Relaxed crystal structures

Ce2B3C2 (Cmmm), relaxed in PBE:
{"group": "Cmmm", "cell": {"a": 3.445, "b": 13.621, "c": 3.81}, "sites": [["Ce", "4i", 0, 0.3668, 0], ["B", "2d", 0, 0, 0.5], ["B", "4j", 0, 0.2186, 0.5], ["C", "4j", 0, 0.1064, 0.5]]}
